Relaxed structures: P21/c Bi2O3(010) on P3221 SiO2(10-10)

2 cells of Bi2O3(010) on 3 of SiO2(10-10), with [001] along [1-21-3]; the film is strained by +0.7% and −3.0% in the plane and +0.7% along its normal. The learned potential PET-MAD placed the film on the substrate, for up to three pairs of terminations. DFT then relaxed up to 6 Å on each side of the interface, with the rest of the substrate held and the rest of the film rigid, and the same atoms of each slab alone.

The interface (40 Bi, 150 O and 45 Si atoms), relaxed in r2SCAN+rVV10:
235
Lattice="4.874 5.3827 0 -9.748 5.3827 0 0 0 56" pbc="T T F"
O -5.275 4.505 7.178
O -0.401 4.505 7.178
O -5.275 9.888 7.178
Si -4.905 3.753 8.429
Si -0.031 3.753 8.429
Si -4.905 9.136 8.429
O -0.739 2.419 8.971
O -5.613 7.802 8.971
O -0.739 7.802 8.971
O -3.799 4.196 9.525
O 1.075 4.196 9.525
O -3.799 9.578 9.525
O -7.62 6.56 10.115
O -2.746 6.56 10.115
O 2.128 6.56 10.115
Si -1.279 1.794 10.361
Si -6.153 7.177 10.361
Si -1.279 7.177 10.361
Si -8.588 5.38 10.637
Si -3.714 5.38 10.637
Si 1.16 5.38 10.637
O -0.319 0.599 10.867
O -5.193 5.982 10.867
O -0.319 5.982 10.867
O -1.312 2.972 11.463
O -6.186 8.355 11.463
O -1.312 8.355 11.463
O -8.052 4.76 12.02
O -3.178 4.76 12.02
O 1.696 4.76 12.02
Si -2.255 3.579 12.623
Si 2.619 3.579 12.623
Si -2.255 8.961 12.623
O -3.198 2.396 13.188
O 1.676 2.396 13.188
O -3.198 7.778 13.188
O -6.204 4.193 13.788
O -1.33 4.193 13.788
O 3.544 4.193 13.788
O -0.345 1.19 14.357
O -5.219 6.573 14.357
O -0.345 6.573 14.357
Si 1.132 1.794 14.583
Si -3.742 7.177 14.583
Si 1.132 7.177 14.583
Si -6.179 5.383 14.883
Si -1.305 5.383 14.883
Si 3.569 5.383 14.883
O -7.656 5.987 15.108
O -2.782 5.987 15.108
O 2.092 5.987 15.108
O -3.767 2.984 15.677
O 1.107 2.984 15.677
O -3.767 8.367 15.677
O -5.636 4.779 16.275
O -0.762 4.779 16.275
O 4.112 4.779 16.275
Si -4.701 3.589 16.843
Si 0.173 3.589 16.843
Si -4.701 8.971 16.843
O -0.762 2.398 17.411
O -5.636 7.781 17.411
O -0.762 7.781 17.411
O -3.767 4.193 18.009
O 1.107 4.193 18.009
O -3.767 9.575 18.009
O -7.656 6.573 18.578
O -2.782 6.573 18.578
O 2.092 6.573 18.578
Si -1.305 1.794 18.804
Si -6.179 7.177 18.804
Si -1.305 7.177 18.804
Si -8.616 5.383 19.104
Si -3.742 5.383 19.104
Si 1.132 5.383 19.104
O -0.345 0.604 19.33
O -5.219 5.987 19.33
O -0.345 5.987 19.33
O -1.33 2.984 19.898
O -6.204 8.367 19.898
O -1.33 8.367 19.898
O -8.073 4.779 20.496
O -3.199 4.779 20.496
O 1.675 4.779 20.496
Si -2.264 3.589 21.064
Si 2.61 3.589 21.064
Si -2.264 8.971 21.064
O -3.199 2.398 21.632
O 1.675 2.398 21.632
O -3.199 7.781 21.632
O -6.204 4.193 22.23
O -1.33 4.193 22.23
O 3.544 4.193 22.23
O -0.345 1.19 22.799
O -5.219 6.573 22.799
O -0.345 6.573 22.799
Si 1.132 1.794 23.025
Si -3.742 7.177 23.025
Si 1.132 7.177 23.025
Si -6.169 5.371 23.334
Si -1.306 5.385 23.331
Si 3.561 5.4 23.303
O 2.086 5.974 23.535
O -7.654 5.986 23.552
O -2.788 5.988 23.554
O -3.697 8.444 24.025
O -3.83 2.915 24.194
O 1.059 2.943 24.171
O -5.645 4.743 24.717
O -0.776 4.766 24.72
O 4.16 4.841 24.712
Si -4.737 8.911 25.136
Si -4.839 3.474 25.345
Si 0.116 3.572 25.341
O -5.685 7.656 25.428
O -1.025 7.723 25.804
O -0.837 2.384 25.909
O -3.834 9.501 26.384
O -3.993 3.978 26.634
O 1.012 4.137 26.553
O -7.815 6.667 26.647
Si -8.923 5.599 26.873
O 1.993 6.533 26.94
Si -6.257 7.233 26.886
O -2.978 6.365 26.954
Si -1.565 7.11 27.232
Si -1.49 1.871 27.328
O -5.539 5.909 27.425
Si -4.032 5.315 27.592
Si 1.052 5.382 27.612
O -0.421 0.605 27.721
O -0.457 5.996 27.715
O -6.183 8.48 27.832
O -1.723 8.228 28.368
O -1.533 2.878 28.523
O 1.613 4.967 29.064
O -3.877 4.968 29.151
Bi -4.596 2.842 29.554
Bi 2.261 2.791 29.651
Bi -0.943 3.624 30.646
O -5.555 8.123 30.586
Bi -3.143 9.085 30.572
O -7.39 6.079 30.864
O -0.058 6.272 30.936
O -2.931 2.826 31.099
O -5.875 3.567 31.118
O -0.561 1.601 31.407
Bi -5.138 6.193 31.382
Bi 2.081 6.065 31.483
O -3.051 7.121 31.532
O 1.521 3.437 31.637
Bi -8.531 6.667 32.578
Bi -1.209 6.728 32.615
O -3.802 9.776 32.557
O -1.463 4.593 32.717
O -5.95 6.995 33.34
O 1.33 6.891 33.4
Bi -3.556 3.932 33.539
Bi -6.024 9.28 33.519
Bi -0.287 3.334 34.704
Bi -2.759 8.716 34.699
O -0.992 0.666 34.787
O 1.884 4.114 34.8
O -5.461 4.155 34.763
O -3.429 6.049 34.787
O -2.506 3.455 35.331
O -4.943 8.837 35.331
O -7.786 5.335 35.438
O -0.475 5.335 35.438
Bi -5.623 6.183 35.438
Bi 1.688 6.183 35.438
Bi 0.081 0.216 36.585
Bi -2.356 5.599 36.585
O 0.211 2.441 36.688
O -2.226 7.824 36.688
O -4.661 5.132 37.485
O 2.65 5.132 37.485
Bi -4.791 2.907 37.591
Bi 2.52 2.907 37.591
O -2.914 2.647 38.74
Bi -0.747 3.491 38.739
O -5.351 8.029 38.74
Bi -3.184 8.873 38.739
O -7.378 6.145 38.844
O -0.066 6.145 38.844
O -5.867 3.357 39.389
O 1.444 3.357 39.389
O -0.583 1.471 39.496
Bi -5.183 6.008 39.494
Bi 2.128 6.008 39.494
O -3.02 6.853 39.496
Bi -8.45 6.591 40.643
Bi -1.139 6.591 40.643
O -1.276 4.369 40.749
O -3.713 9.751 40.749
O -6.146 7.058 41.543
O 1.165 7.058 41.543
Bi -3.577 3.9 41.648
Bi -6.014 9.283 41.648
Bi -0.309 3.317 42.795
O -5.459 4.162 42.793
O 1.852 4.162 42.793
Bi -2.746 8.699 42.795
O -0.992 0.666 42.903
O -3.429 6.049 42.903
O -2.506 3.455 43.447
O -4.943 8.837 43.447
O -7.786 5.335 43.553
O -0.475 5.335 43.553
Bi -5.623 6.183 43.554
Bi 1.688 6.183 43.554
Bi 0.107 0.23 44.681
Bi -2.33 5.613 44.681
O 0.248 2.411 44.763
O -2.189 7.794 44.763
O -4.673 5.191 45.726
O 2.638 5.191 45.726
Bi -4.851 2.884 45.769
Bi 2.46 2.884 45.769
O -2.963 2.551 46.895
O -7.461 6.206 46.941
O -0.15 6.206 46.941
O -5.4 7.934 46.895
Bi -0.913 3.537 46.983
Bi -3.35 8.92 46.983
O -5.963 3.438 47.474
O 1.349 3.438 47.474
Bi -5.229 5.914 47.621
Bi 2.082 5.914 47.621
O -0.651 1.495 47.775
O -3.088 6.878 47.775
Bi -8.561 6.564 48.74
Bi -1.25 6.564 48.74
O -1.39 4.484 48.813
O -3.827 9.867 48.813

The strained slab of P21/c Bi2O3(010) alone (40 Bi and 60 O atoms), relaxed in r2SCAN+rVV10:
100
Lattice="4.874 5.3827 0 -9.748 5.3827 0 0 0 33.6" pbc="T T F"
O -4.55 4.98 7.123
O 2.761 4.98 7.125
Bi -4.677 2.89 7.201
Bi -7.114 8.273 7.202
O -2.838 2.598 8.161
O -5.275 7.98 8.161
Bi -0.695 3.557 8.304
Bi -3.132 8.939 8.303
O -7.271 6.058 8.453
O 0.039 6.06 8.453
Bi -5.006 5.935 8.946
Bi 2.304 5.936 8.948
O -0.509 1.533 8.997
O -5.775 3.265 8.998
O 1.535 3.267 8.998
O -2.946 6.915 8.996
O -1.26 4.29 10.181
Bi -8.39 6.583 10.16
Bi -1.079 6.582 10.161
O -3.697 9.673 10.18
Bi -3.599 3.862 11.239
O -6.169 7.068 11.158
O 1.142 7.068 11.158
Bi -6.035 9.245 11.239
Bi -0.297 3.28 12.39
O -5.44 4.133 12.388
O 1.871 4.133 12.388
Bi -2.734 8.663 12.389
O -0.985 0.649 12.472
O -3.422 6.031 12.472
O -2.499 3.438 13.016
O -4.936 8.82 13.016
O -7.779 5.318 13.122
O -0.468 5.318 13.122
Bi -5.617 6.166 13.123
Bi 1.694 6.166 13.123
Bi 0.088 0.199 14.27
Bi -2.349 5.582 14.27
O 0.218 2.424 14.372
O -2.219 7.807 14.372
O -4.654 5.115 15.17
O 2.657 5.115 15.17
Bi -4.785 2.89 15.275
Bi 2.526 2.89 15.275
O -2.907 2.63 16.425
Bi -0.74 3.474 16.423
O -5.344 8.012 16.425
Bi -3.177 8.856 16.423
O -7.371 6.128 16.528
O -0.06 6.128 16.528
O -5.86 3.339 17.074
O 1.451 3.339 17.074
O -0.577 1.453 17.181
Bi -5.176 5.991 17.179
Bi 2.135 5.991 17.179
O -3.014 6.836 17.181
Bi -8.443 6.574 18.327
Bi -1.132 6.574 18.327
O -1.269 4.351 18.433
O -3.706 9.734 18.433
O -6.139 7.041 19.228
O 1.172 7.041 19.228
Bi -3.57 3.883 19.333
Bi -6.007 9.266 19.333
Bi -0.303 3.3 20.479
O -5.452 4.145 20.478
O 1.859 4.145 20.478
Bi -2.74 8.682 20.479
O -0.985 0.649 20.587
O -3.422 6.031 20.587
O -2.499 3.438 21.131
O -4.936 8.82 21.131
O -7.779 5.318 21.238
O -0.468 5.318 21.238
Bi -5.617 6.166 21.238
Bi 1.694 6.166 21.238
Bi 0.114 0.213 22.365
O 0.255 2.394 22.448
Bi -2.323 5.595 22.365
O -2.182 7.777 22.448
O -4.666 5.174 23.41
O 2.645 5.174 23.41
Bi -4.844 2.867 23.454
Bi 2.467 2.867 23.454
O -2.956 2.534 24.579
O -7.454 6.189 24.625
O -0.143 6.189 24.625
O -5.393 7.917 24.579
Bi -0.906 3.52 24.667
Bi -3.343 8.903 24.667
O -5.956 3.42 25.159
O 1.355 3.42 25.159
Bi -5.223 5.896 25.306
Bi 2.088 5.896 25.306
O -0.644 1.478 25.46
O -3.081 6.861 25.46
Bi -8.554 6.547 26.424
Bi -1.243 6.547 26.424
O -1.384 4.467 26.497
O -3.821 9.85 26.497

The interface (40 Bi, 150 O and 45 Si atoms), relaxed in r2SCAN+rVV10:
235
Lattice="4.874 5.3827 0 -9.748 5.3827 0 0 0 53.76" pbc="T T F"
O -3.89 3.945 6.592
O 0.984 3.945 6.592
O -3.89 9.328 6.592
O -6.995 6.143 6.831
O -2.121 6.143 6.831
O 2.753 6.143 6.831
Si -8.28 5.165 7.381
Si -3.406 5.165 7.381
Si 1.468 5.165 7.381
Si -1.035 1.584 7.599
Si -5.91 6.967 7.599
Si -1.035 6.967 7.599
O 0.406 1.032 7.688
O -4.468 6.415 7.688
O 0.406 6.415 7.688
O -1.316 2.802 8.544
O -6.19 8.185 8.544
O -1.316 8.185 8.544
O -7.778 4.863 8.946
O -2.904 4.863 8.946
O 1.97 4.863 8.946
Si -2.238 3.586 9.641
Si 2.636 3.586 9.641
Si -2.238 8.969 9.641
O -3.248 2.47 10.216
O 1.626 2.47 10.216
O -3.248 7.852 10.216
O -6.176 4.16 10.828
O -1.302 4.16 10.828
O 3.572 4.16 10.828
O -0.342 1.18 11.351
O -5.216 6.563 11.351
O -0.342 6.563 11.351
Si 1.129 1.802 11.595
Si -3.745 7.185 11.595
Si 1.129 7.185 11.595
Si -6.179 5.383 11.896
Si -1.305 5.383 11.896
Si 3.569 5.383 11.896
O -7.656 5.987 12.122
O -2.782 5.987 12.122
O 2.092 5.987 12.122
O -3.767 2.984 12.691
O 1.107 2.984 12.691
O -3.767 8.367 12.691
O -5.636 4.779 13.289
O -0.762 4.779 13.289
O 4.112 4.779 13.289
Si -4.701 3.589 13.857
Si 0.173 3.589 13.857
Si -4.701 8.971 13.857
O -0.762 2.398 14.425
O -5.636 7.781 14.425
O -0.762 7.781 14.425
O -3.767 4.193 15.023
O 1.107 4.193 15.023
O -3.767 9.575 15.023
O -7.656 6.573 15.591
O -2.782 6.573 15.591
O 2.092 6.573 15.591
Si -1.305 1.794 15.817
Si -6.179 7.177 15.817
Si -1.305 7.177 15.817
Si -8.616 5.383 16.117
Si -3.742 5.383 16.117
Si 1.132 5.383 16.117
O -0.345 0.604 16.343
O -5.219 5.987 16.343
O -0.345 5.987 16.343
O -1.33 2.984 16.912
O -6.204 8.367 16.912
O -1.33 8.367 16.912
O -8.073 4.779 17.509
O -3.199 4.779 17.509
O 1.675 4.779 17.509
Si -2.264 3.589 18.078
Si 2.61 3.589 18.078
Si -2.264 8.971 18.078
O -3.199 2.398 18.646
O 1.675 2.398 18.646
O -3.199 7.781 18.646
O -6.204 4.193 19.244
O -1.33 4.193 19.244
O 3.544 4.193 19.244
O -0.345 1.19 19.812
O -5.219 6.573 19.812
O -0.345 6.573 19.812
Si 1.132 1.794 20.038
Si -3.742 7.177 20.038
Si 1.132 7.177 20.038
Si -6.179 5.383 20.338
Si -1.305 5.383 20.338
Si 3.569 5.383 20.338
O -7.656 5.987 20.564
O -2.782 5.987 20.564
O 2.092 5.987 20.564
O -3.767 2.984 21.133
O 1.107 2.984 21.133
O -3.767 8.367 21.133
O 4.074 4.725 21.729
O -5.631 4.789 21.73
O -0.754 4.797 21.737
Si -4.729 3.571 22.301
Si 0.226 3.645 22.291
Si -4.758 8.899 22.294
O -5.676 7.66 22.835
O -0.865 7.804 22.842
O -0.597 2.396 22.868
O 1.198 4.337 23.405
O -3.816 4.114 23.498
O -3.901 9.454 23.535
O 2.195 6.788 23.992
O -7.609 6.329 24.107
O -2.708 6.368 24.075
Si -6.151 6.999 24.229
Si -1.174 1.931 24.299
Si -1.355 7.205 24.266
Si 1.228 5.597 24.429
Si -8.694 5.241 24.647
Si -3.682 5.22 24.674
O -0.343 0.644 24.831
O -0.219 6.16 24.774
O -5.133 5.946 24.875
O -1.027 3.236 25.232
O -6.378 8.268 25.277
O -1.506 8.364 25.37
O 1.813 4.953 25.831
Si 2.084 3.411 26.048
O -3.204 4.47 26.01
O -3.442 9.964 26.064
Si -1.886 3.606 26.622
Si -2.546 8.678 26.624
O 1.268 2.564 27.026
O -3.367 7.385 27.027
O -2.332 2.162 27.161
O -1.144 4.585 27.638
O -6.554 3.965 27.826
Bi 0.551 6.744 27.886
Bi -6.591 6.359 28.012
Bi -3.088 5.887 28.799
Bi 3.883 5.666 28.895
O -6.462 8.447 29.014
O -4.106 3.13 29.212
O -8.353 6.362 29.191
O 1.714 5.73 29.333
O -1.173 6.731 29.34
Bi 0.985 3.088 29.615
O -5.526 5.936 29.755
O -1.034 2.168 29.936
O -3.479 7.804 29.941
Bi -1.401 8.742 29.998
O 4.379 4.869 30.842
Bi -5.388 8.017 30.841
Bi -2.92 2.757 30.931
O -2.706 4.861 30.976
O 1.733 2.411 31.638
Bi -7.964 5.472 31.836
O -0.415 7.669 31.834
Bi -0.559 5.425 31.862
O -6.045 5.184 32.983
Bi -3.858 6.018 33.008
Bi 3.423 6.015 33.025
O -0.749 3.295 33.108
O 1.275 5.208 33.136
O -3.186 8.678 33.108
O -8.983 5.889 33.652
O -1.672 5.889 33.652
Bi 1.445 3.161 33.759
O -3.703 4.008 33.759
O 3.608 4.008 33.759
Bi -0.992 8.544 33.759
Bi -1.823 3.745 34.906
Bi -4.26 9.128 34.906
O -1.952 1.52 35.008
O -4.389 6.902 35.008
O -6.828 4.212 35.806
O 0.483 4.212 35.806
Bi -6.698 6.436 35.912
Bi 0.613 6.436 35.912
O 1.173 1.314 37.061
Bi -3.432 5.853 37.06
Bi 3.879 5.853 37.06
O -1.264 6.697 37.061
O -4.112 3.199 37.164
O -6.549 8.581 37.164
O -5.622 5.987 37.71
O 1.689 5.987 37.71
O -1.158 2.49 37.817
Bi 1.005 3.336 37.815
O -3.595 7.873 37.817
Bi -1.432 8.719 37.815
Bi -3.04 2.753 38.964
Bi -5.477 8.136 38.964
O -2.902 4.975 39.069
O 4.409 4.975 39.069
O 1.967 2.285 39.864
O -0.47 7.668 39.864
Bi -7.912 5.443 39.969
Bi -0.601 5.443 39.969
O -6.03 5.182 41.114
O 1.281 5.182 41.114
Bi -3.869 6.027 41.116
Bi 3.442 6.027 41.116
O -0.749 3.295 41.224
O -3.186 8.678 41.224
O -8.983 5.889 41.767
O -1.672 5.889 41.767
Bi 1.445 3.161 41.874
O -3.703 4.008 41.874
O 3.608 4.008 41.874
Bi -0.992 8.544 41.874
Bi -1.848 3.731 43.001
Bi -4.285 9.114 43.001
O -1.99 1.549 43.084
O -4.426 6.932 43.084
O -6.816 4.152 44.047
O 0.495 4.152 44.047
Bi -6.638 6.46 44.09
Bi 0.673 6.46 44.09
O 1.221 1.41 45.216
O -1.216 6.793 45.216
O -4.029 3.137 45.262
Bi -3.265 5.807 45.303
Bi 4.046 5.807 45.303
O -6.465 8.52 45.262
O -5.527 5.906 45.795
O 1.784 5.906 45.795
Bi 1.051 3.43 45.942
Bi -1.386 8.813 45.942
O -1.09 2.466 46.096
O -3.527 7.849 46.096
Bi -2.928 2.78 47.061
O -2.788 4.86 47.133
Bi -5.365 8.162 47.061
O -5.225 10.242 47.133
